Relaxed structures from a DFT study of an ordered monolayer of the phosphonic acid C6H7O3P (R-PO(OH)2 → RPO3* + H2, R = phenyl) on bare Ru(0001)

They can include metastable forms, forms that only their symmetry keeps from distorting, and reference structures, such as a clean host or a free molecule. Many lattices were held, and may come from another functional. Learned potentials proposed many of the starting structures, and made any amorphous part.

A slab (12 C, 10 H, 6 O, 2 P and 28 Ru atoms), relaxed in rev-vdW-DF2 with the first 14 atoms held:
58
Lattice="-9.4395 2.3357 0 0 -4.6713 0 0 0 30" pbc="T T F"
Ru -5.394 -3.114 1
Ru -2.697 -3.114 1
Ru 0 -3.114 1
Ru -6.742 -0.779 1
Ru -4.045 -0.779 1
Ru -1.349 -0.779 1
Ru -8.091 1.557 1
Ru -1.349 -3.893 3.126
Ru -8.091 -1.557 3.126
Ru -5.394 -1.557 3.126
Ru -2.697 -1.557 3.126
Ru 0 -1.557 3.126
Ru -6.742 0.779 3.126
Ru -4.045 0.779 3.126
Ru -5.389 -3.114 5.268
Ru -2.694 -3.115 5.272
Ru -0.001 -3.116 5.273
Ru -6.74 -0.783 5.261
Ru -4.041 -0.781 5.274
Ru -1.349 -0.779 5.271
Ru -8.092 1.558 5.269
Ru -1.341 -3.89 7.346
Ru -8.071 -1.569 7.319
Ru -5.409 -1.569 7.32
Ru -2.699 -1.555 7.347
Ru -9.433 0.783 7.328
Ru -6.74 0.778 7.301
Ru -4.049 0.784 7.329
O -1.215 -3.825 9.378
O -8.08 -1.512 9.352
O -5.4 -1.514 9.353
O -2.825 -1.491 9.378
O -9.327 0.697 9.363
O -4.153 0.695 9.363
P -9.357 -0.78 9.854
P -4.123 -0.782 9.854
C -9.321 -0.768 11.64
C -4.154 -0.769 11.641
H -2.737 -3.811 11.776
H -7.915 -2.398 11.782
H -5.563 -2.397 11.787
H -1.296 -1.471 11.779
C -0.679 -2.182 12.336
C -8.516 -1.676 12.339
C -4.959 -1.676 12.342
C -3.353 0.15 12.334
C -0.662 -2.169 13.73
C -8.505 -1.655 13.734
C -4.966 -1.655 13.737
C -3.367 0.163 13.728
H -2.752 -3.782 14.263
H -7.893 -2.375 14.281
H -5.578 -2.374 14.286
H -1.274 -1.442 14.267
C -9.292 -0.734 14.428
C -4.176 -0.736 14.429
H -9.278 -0.72 15.522
H -4.187 -0.72 15.522

A slab (12 C, 10 H, 6 O, 2 P and 28 Ru atoms), relaxed in rev-vdW-DF2 with the first 14 atoms held:
58
Lattice="-5.394 -4.6713 0 1.3485 -7.007 0 0 0 30" pbc="T T F"
Ru -4.045 -10.121 1
Ru -2.697 -7.786 1
Ru 0 -7.786 1
Ru -4.045 -5.45 1
Ru -1.348 -5.45 1
Ru -2.697 -3.114 1
Ru 0 -3.114 1
Ru -4.045 -8.564 3.126
Ru -1.348 -8.564 3.126
Ru -2.697 -6.228 3.126
Ru 0 -6.228 3.126
Ru -4.045 -3.893 3.126
Ru -1.348 -3.893 3.126
Ru 0 -1.557 3.126
Ru -4.038 -10.12 5.264
Ru -2.692 -7.796 5.267
Ru 0.001 -7.795 5.279
Ru -4.053 -5.446 5.271
Ru -1.348 -5.447 5.261
Ru -2.687 -3.114 5.283
Ru 0.003 -3.114 5.275
Ru -4.04 -8.569 7.311
Ru -2.708 -6.241 7.292
Ru 0.014 -6.218 7.298
Ru -4.04 -3.879 7.344
Ru -1.361 -8.56 7.362
Ru -1.333 -3.902 7.351
Ru -0.004 -1.57 7.352
O 0.062 -6.252 9.288
O -2.754 -6.204 9.28
O -1.298 -8.44 9.426
O -1.397 -4.017 9.409
O -3.926 -3.936 9.389
O -0.117 -1.516 9.402
P -0.008 -7.696 9.865
P -2.686 -4.759 9.855
H -3.95 -10.429 11.347
H -4.133 -6.692 11.349
C 0.047 -7.388 11.63
C -2.741 -5.055 11.621
C 0.886 -6.348 12.078
C -3.579 -6.092 12.076
H -1.43 -8.858 12.192
H -1.274 -3.573 12.173
C -0.717 -8.112 12.55
C -1.985 -4.318 12.536
C -3.696 -6.339 13.44
C 0.995 -6.085 13.44
H -3.74 -9.954 13.784
H -4.355 -7.138 13.791
C -0.583 -7.856 13.916
C -2.127 -4.556 13.905
C 0.282 -6.855 14.361
C -2.992 -5.554 14.356
H -1.179 -8.427 14.633
H -1.538 -3.974 14.619
H 0.379 -6.656 15.432
H -3.097 -5.739 15.429

A slab (12 C, 10 H, 6 O, 2 P and 28 Ru atoms), relaxed in rev-vdW-DF2 with the first 14 atoms held:
58
Lattice="-9.4395 2.3357 0 0 -4.6713 0 0 0 30" pbc="T T F"
Ru -5.394 -3.114 1
Ru -2.697 -3.114 1
Ru 0 -3.114 1
Ru -6.742 -0.779 1
Ru -4.045 -0.779 1
Ru -1.349 -0.779 1
Ru -8.091 1.557 1
Ru -1.349 -3.893 3.126
Ru -8.091 -1.557 3.126
Ru -5.394 -1.557 3.126
Ru -2.697 -1.557 3.126
Ru 0 -1.557 3.126
Ru -6.742 0.779 3.126
Ru -4.045 0.779 3.126
Ru -5.388 -3.118 5.281
Ru -2.701 -3.12 5.274
Ru 0 -3.114 5.258
Ru -6.736 -0.782 5.267
Ru -4.045 -0.777 5.272
Ru -1.348 -0.779 5.266
Ru -8.088 1.557 5.274
Ru -1.327 -3.902 7.316
Ru -8.104 -1.554 7.314
Ru -2.69 -1.551 7.321
Ru -9.437 0.775 7.302
Ru -6.744 0.77 7.322
Ru -5.398 -1.554 7.351
Ru -4.033 0.771 7.358
O -8.106 -1.624 9.345
O -2.589 -1.63 9.346
O -6.84 0.85 9.343
O -1.319 -3.827 9.35
O -5.54 -1.612 9.389
O -3.885 0.829 9.399
P -2.598 -3.101 9.855
P -6.827 -2.35 9.851
C -2.528 -3.021 11.639
C -6.893 -2.426 11.635
H -3.904 -1.357 11.736
H -5.512 0.585 11.734
H -8.305 -0.799 11.814
H -1.12 0.021 11.82
C -3.287 -2.053 12.312
C -6.127 1.283 12.31
C -1.713 -3.907 12.357
C -7.705 -1.538 12.352
C -1.675 -3.832 13.749
C -3.242 -1.988 13.703
C -7.734 -1.603 13.745
C -6.162 1.228 13.702
H -3.835 -1.237 14.23
H -5.563 0.483 14.23
H -8.352 -0.897 14.303
H -1.054 0.136 14.308
C -2.44 -2.876 14.422
C -6.96 -2.55 14.42
H -2.411 -2.824 15.514
H -6.979 -2.592 15.512

A slab (12 C, 10 H, 6 O, 2 P and 32 Ru atoms), relaxed in rev-vdW-DF2 with the first 16 atoms held:
62
Lattice="-6.7425 -2.3357 0 1.3485 -7.007 0 0 0 30" pbc="T T F"
Ru -5.394 -7.786 1
Ru -2.697 -7.786 1
Ru -4.045 -5.45 1
Ru -1.349 -5.45 1
Ru -5.394 -3.114 1
Ru -2.697 -3.114 1
Ru 0 -3.114 1
Ru -1.349 -0.779 1
Ru -4.045 -8.564 3.126
Ru -5.394 -6.228 3.126
Ru -2.697 -6.228 3.126
Ru 0 -6.228 3.126
Ru -4.046 -3.893 3.126
Ru -1.349 -3.893 3.126
Ru -2.697 -1.557 3.126
Ru 0 -1.557 3.126
Ru -5.393 -7.787 5.267
Ru -2.701 -7.782 5.266
Ru -4.043 -5.449 5.267
Ru -1.355 -5.445 5.269
Ru -5.4 -3.11 5.269
Ru -2.696 -3.116 5.267
Ru -0.004 -3.111 5.267
Ru -1.346 -0.778 5.267
Ru -4.046 -8.55 7.334
Ru -5.393 -6.229 7.307
Ru -2.708 -6.233 7.336
Ru 0.005 -6.233 7.325
Ru -4.041 -3.895 7.328
Ru -1.35 -3.88 7.337
Ru -2.696 -1.557 7.306
Ru -0.011 -1.564 7.336
O -4.006 -8.64 9.376
O -2.603 -6.225 9.375
O -0.065 -6.203 9.373
O -1.308 -3.977 9.381
O -4.112 -3.851 9.376
O 0.093 -1.556 9.378
P -1.339 -5.454 9.864
P -5.395 -3.108 9.862
C -5.409 -3.102 11.65
C -1.333 -5.458 11.651
H -3.484 -8.029 11.806
H -0.318 -7.367 11.783
H -6.008 -5.182 11.78
H -2.34 -3.549 11.806
C -0.775 -6.545 12.341
C -5.74 -4.28 12.338
C -1.91 -4.39 12.356
C -5.076 -1.936 12.356
C -0.794 -6.559 13.736
C -5.735 -4.289 13.733
C -1.926 -4.414 13.75
C -5.074 -1.955 13.752
H -3.469 -8.053 14.301
H -0.348 -7.4 14.272
H -5.996 -5.206 14.267
H -2.38 -3.585 14.298
C -1.369 -5.496 14.439
C -5.402 -3.127 14.437
H -1.381 -5.509 15.532
H -5.401 -3.137 15.531

A slab (12 C, 10 H, 6 O, 2 P and 32 Ru atoms), relaxed in rev-vdW-DF2 with the first 16 atoms held:
62
Lattice="0 9.3427 0 -5.394 0 0 0 0 30" pbc="T T F"
Ru -2.697 1.557 1
Ru 0 1.557 1
Ru -4.045 3.893 1
Ru -1.349 3.893 1
Ru -2.697 6.228 1
Ru 0 6.228 1
Ru -4.045 8.564 1
Ru -1.349 8.564 1
Ru -4.045 0.779 3.126
Ru -1.349 0.779 3.126
Ru -2.697 3.114 3.126
Ru 0 3.114 3.126
Ru -4.045 5.45 3.126
Ru -1.349 5.45 3.126
Ru -2.697 7.786 3.126
Ru 0 7.786 3.126
Ru -2.696 1.556 5.253
Ru 0 1.555 5.272
Ru -4.041 3.893 5.272
Ru -1.352 3.894 5.273
Ru -2.697 6.226 5.272
Ru -0.001 6.228 5.253
Ru -4.049 8.565 5.272
Ru -1.345 8.565 5.273
Ru -4.036 0.78 7.324
Ru -1.353 0.782 7.328
Ru -5.393 3.115 7.307
Ru -2.696 3.103 7.33
Ru -4.053 5.454 7.323
Ru -1.343 5.451 7.329
Ru -2.698 7.787 7.306
Ru -0.003 7.774 7.33
O -4.098 0.726 9.365
O -1.263 0.746 9.37
O -2.704 3.193 9.379
O -3.982 5.416 9.364
O -1.423 5.4 9.372
O -0.013 7.864 9.379
P -5.38 0 9.859
P -2.711 4.672 9.858
C -5.365 0.025 11.647
C -2.732 4.696 11.646
H -4.336 6.146 11.748
H -3.768 1.481 11.757
H -1.14 3.233 11.831
H -1.561 7.902 11.825
C -4.476 0.872 12.327
C -3.63 5.537 12.322
C -1.831 3.894 12.364
C -0.875 8.565 12.361
C -4.499 0.916 13.722
C -3.617 5.578 13.717
C -1.827 3.94 13.758
C -0.89 8.616 13.755
H -4.318 6.232 14.242
H -3.805 1.575 14.251
H -1.124 3.316 14.315
H -1.596 7.992 14.309
C -0.008 0.121 14.434
C -2.717 4.782 14.433
H -0.024 0.159 15.526
H -2.711 4.817 15.525

A slab (12 C, 10 H, 6 O, 2 P and 32 Ru atoms), relaxed in rev-vdW-DF2 with the first 16 atoms held:
62
Lattice="-2.697 9.3427 0 -5.394 0 0 0 0 30" pbc="T T F"
Ru -5.394 1.557 1
Ru -2.697 1.557 1
Ru -4.045 3.893 1
Ru -1.349 3.893 1
Ru -5.394 6.228 1
Ru -2.697 6.228 1
Ru -6.742 8.564 1
Ru -4.045 8.564 1
Ru -4.045 0.779 3.126
Ru -1.349 0.779 3.126
Ru -5.394 3.114 3.126
Ru -2.697 3.114 3.126
Ru -6.742 5.45 3.126
Ru -4.045 5.45 3.126
Ru -5.394 7.786 3.126
Ru -2.697 7.786 3.126
Ru -5.399 1.562 5.269
Ru -2.693 1.564 5.27
Ru -4.046 3.897 5.273
Ru -1.35 3.89 5.271
Ru -5.392 6.233 5.278
Ru -2.7 6.233 5.278
Ru -6.742 8.561 5.276
Ru -4.047 8.559 5.278
Ru -4.047 0.781 7.3
Ru -1.35 0.795 7.323
Ru -5.408 3.113 7.324
Ru -2.692 3.112 7.329
Ru -6.743 5.459 7.307
Ru -4.045 5.454 7.341
Ru -5.407 7.784 7.343
Ru -2.687 7.782 7.341
O -1.35 0.728 9.356
O -5.343 3.143 9.363
O -2.78 3.129 9.371
O -4.036 5.345 9.403
O -5.341 7.887 9.388
O -2.747 7.877 9.39
P -4.061 3.86 9.868
P -4.039 8.597 9.864
H -3.133 0.536 11.731
H -5.864 2.554 11.724
C -4.079 3.775 11.654
C -4.032 8.664 11.651
H -2.276 4.956 11.868
H -2.219 7.511 11.857
C -2.349 0.037 12.309
C -5.081 3.043 12.31
C -3.062 4.402 12.389
C -3.015 8.042 12.386
C -2.348 0.114 13.701
C -5.065 2.952 13.703
C -3.056 4.308 13.779
C -3.022 8.123 13.779
H -3.137 0.673 14.209
H -5.845 2.381 14.212
C -4.057 3.585 14.436
H -2.263 4.794 14.352
H -2.226 7.642 14.353
C -4.035 8.825 14.435
H -4.049 3.513 15.526
H -4.037 8.886 15.527

A slab (6 C, 5 H, 3 O, 1 P and 20 Ru atoms), relaxed in rev-vdW-DF2 with the first 10 atoms held:
35
Lattice="-6.7425 -2.3357 0 0 -4.6713 0 0 0 30" pbc="T T F"
Ru -4.045 -5.45 1
Ru -5.394 -3.114 1
Ru -2.697 -3.114 1
Ru 0 -3.114 1
Ru -1.349 -0.779 1
Ru -5.394 -6.228 3.126
Ru -4.045 -3.893 3.126
Ru -1.349 -3.893 3.126
Ru -2.697 -1.557 3.126
Ru 0 -1.557 3.126
Ru -6.74 -5.459 5.278
Ru -4.042 -5.452 5.274
Ru -5.394 -3.118 5.273
Ru -2.697 -3.118 5.274
Ru -1.345 -0.782 5.272
Ru -4.025 -3.891 7.314
Ru -1.374 -3.907 7.348
Ru -2.716 -1.556 7.313
Ru -0.001 -1.557 7.338
Ru -5.366 -6.243 7.35
O -5.437 -6.162 9.412
O -1.305 -3.821 9.399
O -0.008 -1.642 9.383
P -6.74 -5.453 9.882
C -0.022 -3.094 11.669
H -1.659 -1.673 11.73
H -5.138 -2.164 11.896
C -0.974 -2.291 12.319
C -5.867 -6.207 12.414
C -1.025 -2.271 13.711
C -5.923 -6.177 13.808
H -1.757 -1.636 14.217
H -5.23 -2.118 14.391
C -0.13 -3.045 14.455
H -0.171 -3.027 15.547

A slab (6 C, 5 H, 3 O, 1 P and 20 Ru atoms), relaxed in rev-vdW-DF2 with the first 10 atoms held:
35
Lattice="-6.7425 -2.3357 0 0 -4.6713 0 0 0 30" pbc="T T F"
Ru -4.045 -5.45 1
Ru -5.394 -3.114 1
Ru -2.697 -3.114 1
Ru 0 -3.114 1
Ru -1.349 -0.779 1
Ru -5.394 -6.228 3.126
Ru -4.045 -3.893 3.126
Ru -1.349 -3.893 3.126
Ru -2.697 -1.557 3.126
Ru 0 -1.557 3.126
Ru -4.044 -5.458 5.276
Ru -5.391 -3.122 5.279
Ru -2.696 -3.122 5.279
Ru -0.003 -3.114 5.269
Ru -1.342 -0.777 5.269
Ru -5.416 -6.237 7.344
Ru -4.044 -3.906 7.338
Ru -1.329 -3.899 7.313
Ru -2.672 -1.565 7.342
Ru -0.016 -1.562 7.314
O -5.35 -6.309 9.402
O -4.04 -3.812 9.377
O -2.735 -1.636 9.399
P -4.042 -2.335 9.879
C -4.039 -2.346 11.667
H -1.88 -2.395 11.808
H -6.197 -2.292 11.82
C -2.822 -2.402 12.363
C -5.253 -2.344 12.369
C -2.824 -2.457 13.756
C -5.246 -2.398 13.763
H -1.876 -2.498 14.298
H -6.192 -2.394 14.311
C -4.034 -2.456 14.456
H -4.031 -2.499 15.548
